Relaxed surfaces of V3Sb (Pm-3n)

Miller indices refer to the conventional cell with roughly a = 4.9 Å. A slab's termination, or an adsorbate's site, needn't be the most stable one. Unless it was free, the lattice is the bulk crystal's, which may come from another functional.

A (100) slab (12 Sb and 36 V atoms), relaxed in PBEsol:
48
Lattice="6.888 0 0 0 6.888 0 0 0 29.1717" pbc="T T F"
V 1.722 1.722 7.596
Sb 6.75 3.582 8.199
Sb 3.582 6.75 8.199
V 6.126 0.925 8.67
V 4.206 2.519 8.67
V 2.519 4.206 8.67
V 0.925 6.126 8.67
V 1.722 1.722 9.679
V 5.166 5.166 9.671
V 4.297 0.848 10.842
V 6.035 2.596 10.842
V 0.848 4.297 10.842
V 2.596 6.035 10.842
Sb 3.458 3.458 11.029
Sb 6.874 6.874 11.029
V 5.166 5.166 12.139
V 1.722 1.722 12.159
Sb 6.884 3.448 13.315
Sb 3.448 6.884 13.315
V 6.026 0.866 13.417
V 4.306 2.578 13.417
V 2.578 4.306 13.417
V 0.866 6.026 13.417
V 1.722 1.722 14.572
V 5.166 5.166 14.599
V 4.31 0.862 15.755
V 6.022 2.582 15.755
V 0.862 4.31 15.755
V 2.582 6.022 15.755
Sb 0.004 0.004 15.857
Sb 3.44 3.44 15.857
V 1.722 1.722 17.033
V 5.166 5.166 17.013
Sb 3.43 0.014 18.143
Sb 0.014 3.43 18.143
V 6.04 0.853 18.329
V 4.292 2.591 18.329
V 2.591 4.292 18.329
V 0.853 6.04 18.329
V 1.722 1.722 19.501
V 5.166 5.166 19.493
V 4.369 0.762 20.502
V 5.963 2.682 20.502
V 0.762 4.369 20.502
V 2.682 5.963 20.502
Sb 0.138 0.138 20.973
Sb 3.306 3.306 20.973
V 5.166 5.166 21.576

A (100) slab (6 Sb and 18 V atoms), relaxed in PBEsol with the first 8 atoms held:
24
Lattice="4.8706 0 0 0 4.8706 0 0 0 27.954" pbc="T T F"
V 0 2.435 12.151
V 1.218 0 13.368
V 3.653 0 13.368
Sb 2.435 2.435 13.368
V 0 2.435 14.586
Sb 0 0 15.803
V 2.435 1.218 15.803
V 2.435 3.653 15.803
V 0 2.435 7.442
Sb 2.435 2.435 8.369
V 1.13 0 8.55
V 3.741 0 8.55
V 0 2.435 9.642
V 2.435 1.239 10.896
V 2.435 3.632 10.896
Sb 0 0 10.973
V 0 2.435 17.045
Sb 2.435 2.435 18.171
V 1.202 0 18.301
V 3.669 0 18.301
V 0 2.435 19.519
V 2.435 1.088 20.432
V 2.435 3.782 20.432
Sb 0 0 20.923

A (211) slab (12 Sb and 36 V atoms), relaxed in PBEsol:
48
Lattice="6.888 0 0 0 8.436 0 0 0 25.4962" pbc="T T F"
Sb 3.536 1.254 7.543
Sb 3.352 5.472 7.543
V 0.905 2.039 7.586
V 5.983 6.257 7.586
V 5.288 3.386 7.896
V 1.6 7.604 7.896
V 6.182 0.76 8.352
V 0.706 4.978 8.352
V 2.572 3.411 9.172
V 4.316 7.629 9.172
V 1.721 0.696 9.654
V 5.167 4.914 9.654
Sb 0.019 2.842 9.937
Sb 6.869 7.06 9.937
V 4.303 2.081 10.149
V 2.585 6.299 10.149
V 6.02 0.716 11.325
V 0.868 4.934 11.325
Sb 3.441 4.166 11.667
Sb 3.447 8.384 11.667
V 1.76 2.056 11.817
V 5.128 6.274 11.817
V 6.019 3.559 12.323
V 0.869 7.777 12.323
V 4.313 2.065 13.174
V 2.575 6.283 13.174
V 1.684 3.568 13.679
V 5.204 7.786 13.679
Sb 0.003 1.458 13.829
Sb 6.885 5.676 13.829
V 2.576 0.69 14.172
V 4.312 4.908 14.172
V 6.029 3.543 15.347
V 0.859 7.761 15.347
Sb 3.425 2.782 15.559
Sb 3.463 7 15.559
V 5.165 0.71 15.843
V 1.723 4.928 15.843
V 0.872 2.213 16.324
V 6.016 6.431 16.324
V 2.738 0.646 17.144
V 4.15 4.864 17.144
V 5.044 2.238 17.6
V 1.844 6.456 17.6
V 2.539 3.586 17.91
V 4.349 7.804 17.91
Sb 0.092 0.152 17.953
Sb 6.796 4.37 17.953

A (110) slab (6 Sb and 18 V atoms), relaxed in PBEsol with the first 8 atoms held:
24
Lattice="4.8706 0 0 0 6.888 0 0 0 24.031" pbc="T T F"
Sb 2.435 0 10.724
Sb 0 3.444 10.724
V 2.435 4.305 11.585
V 0 6.027 11.585
V 1.218 1.722 12.446
V 3.653 1.722 12.446
V 0 4.305 13.307
V 2.435 6.027 13.307
Sb 0 0.005 7.265
Sb 2.435 3.439 7.265
V 2.435 0.787 8.149
V 0 2.657 8.149
V 1.218 5.166 9.04
V 3.653 5.166 9.04
V 0 0.918 9.838
V 2.435 2.526 9.838
Sb 0 0.028 14.123
Sb 2.435 3.416 14.123
V 2.435 0.901 15.313
V 0 2.543 15.313
V 1.218 5.166 15.798
V 3.653 5.166 15.798
V 0 0.736 16.637
V 2.435 2.708 16.637

A (210) slab (20 Sb and 60 V atoms), relaxed in PBEsol:
80
Lattice="4.8706 0 0 0 21.7818 0 0 0 25.4509" pbc="T T F"
Sb 0 21.679 7.179
Sb 2.435 3.2 8.041
Sb 2.435 14.053 8.028
V 0 4.395 8.209
V 0 15.197 8.177
V 2.435 0.277 8.346
V 2.435 5.954 8.529
V 1.383 8.831 8.516
V 3.487 8.831 8.516
V 2.435 11.273 8.497
V 2.435 16.789 8.526
V 1.327 19.635 8.477
V 3.543 19.635 8.477
V 0 2.173 8.879
V 0 13.098 8.983
Sb 0 6.665 9.443
Sb 0 17.461 9.444
V 0 10.866 9.861
V 0 -0.001 9.964
V 2.435 1.625 10.419
V 1.226 4.351 10.428
V 3.645 4.351 10.428
V 2.435 7.096 10.541
V 2.435 12.536 10.457
V 1.228 15.188 10.472
V 3.643 15.188 10.472
V 2.435 17.955 10.512
Sb 2.435 20.694 10.637
Sb 2.435 9.843 10.723
V 0 19.593 11.085
V 0 8.724 11.161
Sb 0 2.203 11.572
Sb 0 13.031 11.649
V 0 6.545 12.203
V 0 17.428 12.204
V 2.435 2.744 12.643
V 1.181 0.019 12.659
V 3.69 0.019 12.659
Sb 2.435 5.445 12.725
V 2.435 13.635 12.683
Sb 2.435 16.336 12.725
V 2.435 8.147 12.808
V 1.181 10.872 12.791
V 3.69 10.872 12.791
V 2.435 19.038 12.768
V 0 4.346 13.248
V 0 15.244 13.247
Sb 0 19.641 13.802
Sb 0 8.688 13.878
V 0 2.167 14.29
V 0 13.08 14.366
Sb 2.435 1.048 14.728
Sb 2.435 11.979 14.814
V 2.435 3.794 14.91
V 2.435 14.717 14.939
V 1.226 6.54 15.023
V 3.645 6.54 15.023
V 2.435 9.266 15.032
V 1.228 17.484 14.978
V 3.643 17.484 14.978
V 2.435 20.137 14.994
V 0 10.891 15.486
V 0 0.025 15.59
Sb 0 4.226 16.008
Sb 0 15.211 16.007
V 0 19.574 16.468
V 0 8.718 16.572
V 1.383 2.06 16.935
V 3.487 2.06 16.935
V 2.435 4.937 16.922
V 2.435 15.884 16.925
V 1.327 13.038 16.974
V 3.543 13.038 16.974
V 2.435 21.4 16.954
V 2.435 10.614 17.105
V 0 6.496 17.242
V 0 17.476 17.274
Sb 2.435 7.69 17.41
Sb 2.435 18.62 17.423
Sb 0 10.994 18.272

A (310) slab (28 Sb and 84 V atoms), relaxed in PBEsol:
112
Lattice="9.7411 0 0 0 15.402 0 0 0 25.3414" pbc="T T F"
Sb 2.464 7.701 7.187
Sb 0.056 15.264 7.219
V 7.32 7.816 7.776
V 0.023 6.657 7.941
V 4.925 6.653 7.914
V 2.443 10.424 7.902
V 1.309 13.027 8.25
V 3.517 12.982 8.233
V 8.44 13.142 8.28
V 6.067 13.216 8.289
V 2.549 0.127 8.455
V 7.324 0.194 8.472
Sb 2.441 3.021 8.487
Sb 7.316 3.083 8.495
V 4.879 4.388 8.528
V 0.007 4.411 8.558
Sb 5.009 10.678 8.672
Sb 9.615 10.687 8.709
V 2.414 5.72 9.075
V 7.304 5.839 9.085
V 4.903 1.886 9.183
V 9.725 1.889 9.169
V 1.212 8.434 9.575
V 3.647 8.449 9.591
V 6.106 8.403 9.738
V 8.488 8.403 9.744
V 4.864 15.023 9.804
V 2.442 11.127 9.948
V 7.291 11.189 9.97
V 9.737 14.992 9.959
Sb 4.862 6.128 10.466
Sb 9.727 6.14 10.498
Sb 2.441 13.827 10.496
Sb 7.289 13.87 10.506
V 2.406 1.138 10.597
V 7.327 1.182 10.606
V 4.885 12.631 10.722
V 9.713 12.662 10.752
V 1.236 3.794 10.981
V 3.631 3.778 10.984
V 6.109 3.781 11.009
V 8.492 3.784 11.022
V 2.432 6.587 11.473
V 7.291 6.611 11.548
V 4.841 10.415 11.523
V 0.002 10.423 11.555
Sb 4.868 1.495 11.843
Sb 0.008 1.536 11.878
Sb 2.42 9.248 11.958
Sb 7.295 9.307 12.022
V 4.87 8.113 12.235
V 9.722 8.121 12.263
V 7.324 11.943 12.349
V 2.43 11.894 12.393
V 1.19 14.642 12.65
V 3.676 14.621 12.676
V 6.061 14.622 12.691
V 8.547 14.643 12.666
V 7.3 1.968 12.949
V 2.453 1.918 12.993
V -0.001 5.749 13.106
V 4.851 5.74 13.079
Sb 2.425 4.555 13.32
Sb 7.291 4.614 13.384
Sb 4.878 12.326 13.464
Sb 9.738 12.366 13.498
V 4.872 3.438 13.786
V 9.711 3.447 13.818
V 2.421 7.251 13.793
V 7.302 7.275 13.869
V 1.239 10.081 14.332
V 3.622 10.078 14.319
V 6.107 10.068 14.36
V 8.502 10.084 14.358
V 0.014 1.231 14.619
V 4.843 1.2 14.589
V 2.457 12.68 14.735
V 7.276 12.724 14.744
Sb 7.311 0.035 14.845
Sb 4.857 7.721 14.844
Sb 2.418 15.394 14.836
Sb 9.733 7.734 14.875
V 2.421 2.672 15.372
V 7.313 2.735 15.394
V 4.867 14.272 15.382
V 9.735 14.241 15.537
V 1.236 5.458 15.603
V 3.618 5.458 15.597
V 6.083 5.428 15.766
V 8.517 5.413 15.751
V 0.032 11.976 16.158
V 4.855 11.973 16.173
V 2.434 8.023 16.256
V 7.284 8.141 16.266
Sb 4.745 3.175 16.632
Sb 0.138 3.184 16.669
V 0.008 9.473 16.814
V 4.878 9.45 16.783
Sb 2.445 10.779 16.846
Sb 7.311 10.84 16.854
V 2.454 13.668 16.869
V 7.42 13.735 16.887
V 1.197 0.645 17.052
V 3.57 0.719 17.061
V 6.179 0.835 17.092
V 8.388 0.88 17.109
V 7.313 3.438 17.44
V 0.055 7.209 17.428
V 4.893 7.204 17.4
V 2.45 6.046 17.565
Sb 4.926 13.999 18.123
Sb 7.335 6.161 18.154

A (111) slab (16 Sb and 48 V atoms), relaxed in PBEsol:
64
Lattice="6.888 0 0 0 11.9304 0 0 0 25.8081" pbc="T T F"
V 0.602 10.505 7.545
V 5.405 0.173 7.561
V 0.917 1.209 7.554
Sb 3.506 2.141 7.824
Sb 6.818 7.872 7.84
V 1.522 3.992 8.749
V 2.57 8.596 8.716
V 5.195 10.071 8.733
V 2.505 11.368 8.678
V 6.195 2.407 8.77
V 6.073 5.331 8.791
Sb 3.41 5.992 9.201
Sb 0.036 11.9 9.693
V 4.308 0.52 10.024
V 1.738 2.034 10.001
V 0.773 6.4 10.032
V 0.899 9.368 10.014
V 4.357 3.508 10.075
V 5.137 8.005 10.094
Sb 3.437 9.98 10.825
Sb 0.007 3.954 10.917
V 2.603 4.532 11.431
V 5.131 5.964 11.398
V 2.599 7.457 11.418
V 1.791 0.009 11.606
V 5.999 1.524 11.578
V 6 10.335 11.578
Sb 3.436 2.046 12.16
Sb 0.012 7.885 12.211
V 0.885 2.433 12.936
V 5.121 4.013 12.92
V 0.887 5.478 12.949
V 4.331 8.441 12.86
V 1.677 9.906 12.888
V 4.329 11.485 12.872
Sb 3.456 6.034 13.597
Sb 6.88 11.873 13.648
V 2.555 0.464 14.23
V 5.235 1.979 14.202
V 2.556 3.584 14.23
V 6.043 6.461 14.39
V 1.687 7.955 14.41
V 6.047 9.387 14.377
Sb 3.451 9.965 14.892
Sb 6.881 3.939 14.983
V 1.693 5.914 15.714
V 0.913 10.411 15.734
V 0.864 1.469 15.784
V 4.343 4.551 15.794
V 4.217 7.519 15.777
V 5.182 11.884 15.807
Sb 3.48 2.019 16.115
Sb 6.854 7.927 16.607
V 2.629 8.587 17.017
V 2.751 11.512 17.038
V 5.949 2.551 17.13
V 1.751 3.847 17.075
V 6.014 5.323 17.092
V 4.966 9.927 17.059
Sb 3.374 6.047 17.968
Sb 0.062 11.778 17.984
V 1.961 1.815 18.247
V 4.361 0.779 18.255
V 4.046 3.414 18.263

A (221) slab (28 Sb and 84 V atoms), relaxed in PBEsol:
112
Lattice="10.8909 0 0 -4.3564 13.0691 0 0 0 25.9246" pbc="T T F"
Sb 1.111 0.382 7.258
V 5.359 12.035 7.514
V 7.74 5.568 7.601
V 7.711 0.519 7.917
Sb 2.342 4.355 7.917
V 5.61 7.126 7.961
Sb 0.064 10.811 7.968
V 5.262 4.519 8.171
V -2.705 10.811 8.239
V 3.018 11.012 8.165
V -0.368 4.231 8.285
V 9.738 1.39 8.62
Sb 5.438 1.83 8.701
V 7.566 7.946 8.654
Sb 3.249 8.335 8.718
V 3.248 0.159 8.913
V 7.708 3.576 8.876
V 1.006 6.673 8.934
V 5.531 10.092 8.886
V 1.043 2.213 9.311
V -1.149 8.701 9.39
V -1.56 5.786 9.585
V 3.942 5.795 9.629
V 1.717 12.326 9.607
V -3.77 12.28 9.69
Sb 6.638 5.805 9.985
Sb 4.426 12.332 9.958
V 3.285 2.873 10.083
V 1.063 9.374 10.091
V 1.079 4.926 10.36
V -1.134 11.457 10.397
V 7.602 1.637 10.481
V 5.416 8.158 10.496
Sb 9.781 3.261 10.637
Sb 7.599 9.782 10.649
V 5.46 3.587 10.86
V 3.275 10.107 10.863
V 4.917 0.751 11.249
Sb 2.189 0.731 11.319
V 2.741 7.282 11.256
V 10.388 0.755 11.431
Sb 0.016 7.223 11.362
V 8.23 7.291 11.446
V 5.459 10.864 11.847
V 7.653 4.32 11.869
Sb 1.094 11.267 12.049
Sb 3.276 4.731 12.062
V 1.124 3.07 12.173
V 5.427 6.38 12.231
V -1.04 9.6 12.151
V 3.244 12.92 12.216
V -1.102 5.099 12.612
V -3.28 11.663 12.574
V 3.827 2.204 12.884
V 1.648 8.743 12.874
Sb 6.535 2.178 12.962
V 9.242 2.153 13.04
Sb 4.356 8.713 12.962
V 7.065 8.682 13.051
V -1.076 12.326 13.312
V 1.101 5.763 13.351
V 5.468 4.505 13.708
V 3.285 11.045 13.694
V 1.054 1.286 13.752
V -1.138 7.825 13.774
Sb 7.619 6.158 13.876
Sb 5.437 12.695 13.863
V 5.416 0.036 14.056
V 3.253 6.561 14.078
V 2.681 3.601 14.493
V 0.482 10.134 14.478
Sb -0.011 3.625 14.606
Sb -2.194 10.202 14.563
V 8.152 3.605 14.676
V 5.971 10.143 14.669
V 7.609 0.769 15.064
V 5.438 7.318 15.062
Sb 3.289 1.095 15.287
Sb 1.114 7.643 15.276
V 5.467 2.719 15.443
V 3.297 9.267 15.429
V -1.044 5.968 15.528
V -3.258 12.499 15.565
V 9.784 1.484 15.841
V 7.65 8.052 15.833
Sb 2.074 11.621 15.94
Sb 4.286 5.094 15.966
V 1.592 5.145 16.235
V 6.995 5.1 16.317
V -0.618 11.64 16.339
V 4.77 11.63 16.296
V -1.029 8.725 16.535
V 1.135 2.144 16.614
V 5.361 0.781 17.049
V -1.07 4.197 17.011
V 3.182 7.334 17.039
V -3.184 10.753 16.991
Sb 7.631 2.526 17.223
Sb 5.464 9.091 17.206
V 3.332 2.966 17.305
V 1.146 9.479 17.27
V 2.547 0.126 17.639
V 0.527 6.615 17.686
V 5.695 6.413 17.76
V 3.451 12.907 17.753
Sb 10.727 0.001 18.008
V 5.359 3.837 18.007
Sb 8.648 6.614 17.956
V 3.103 10.299 17.963
V 0.973 11.857 18.324
V 3.354 5.391 18.411
Sb 1.067 3.974 18.667

A (321) slab (16 Sb and 48 V atoms), relaxed in PBEsol with the first 24 atoms held:
64
Lattice="8.436 0 0 2.812 10.5216 0 0 0 24.9737" pbc="T T F"
V 7.733 4.697 10.86
V 6.327 7.328 10.86
V 2.109 1.127 11.185
V 3.515 6.388 11.185
Sb 4.218 9.019 11.185
Sb 8.436 9.019 11.185
V 7.733 0.188 11.511
V 6.327 2.818 11.511
V 4.921 0.939 12.161
V 3.515 3.57 12.161
V 0.703 2.63 12.487
Sb 1.406 5.261 12.487
Sb 5.624 5.261 12.487
V 2.109 7.891 12.487
V 7.733 6.952 12.812
V 6.327 9.582 12.812
V 4.921 7.703 13.463
V 3.515 10.334 13.463
Sb 2.812 1.503 13.789
Sb 7.03 1.503 13.789
V 7.733 4.133 13.789
V 9.139 9.394 13.789
V 4.921 3.194 14.114
V 3.515 5.824 14.114
Sb 9.748 9.701 7.234
V 7.772 1.737 7.56
V 4.693 0.863 7.789
V 3.352 3.457 7.821
V 2.14 1.797 8.325
V 9.108 4.13 8.285
Sb 6.993 5.934 8.425
Sb 2.79 6.088 8.444
V 6.372 3.21 8.625
V 7.752 8.547 8.67
V 3.492 10.388 8.923
V 4.986 7.79 8.981
V 6.319 0.622 9.484
V 10.549 8.487 9.581
V 6.372 10.085 9.713
V 4.891 4.885 9.861
Sb 4.219 2.251 9.985
Sb 8.461 2.252 10.005
V 2.081 3.983 10.139
V 9.113 6.577 10.193
V 2.127 3.935 14.805
V 9.155 6.536 14.854
Sb 2.802 8.268 15.014
Sb 7.011 8.287 14.966
V 6.359 5.659 15.115
V 4.878 0.431 15.184
V 0.706 2.006 15.366
V 4.931 9.972 15.557
V 7.724 0.145 16.004
V 6.38 2.699 16.061
V 3.604 1.89 16.324
V 4.902 7.318 16.359
Sb 4.29 4.569 16.517
Sb 8.473 4.378 16.553
V 2.101 6.262 16.596
V 9.065 8.699 16.655
V 7.761 6.979 17.103
V 3.646 9.2 17.347
V 6.577 9.451 17.262
Sb 5.736 0.709 17.804
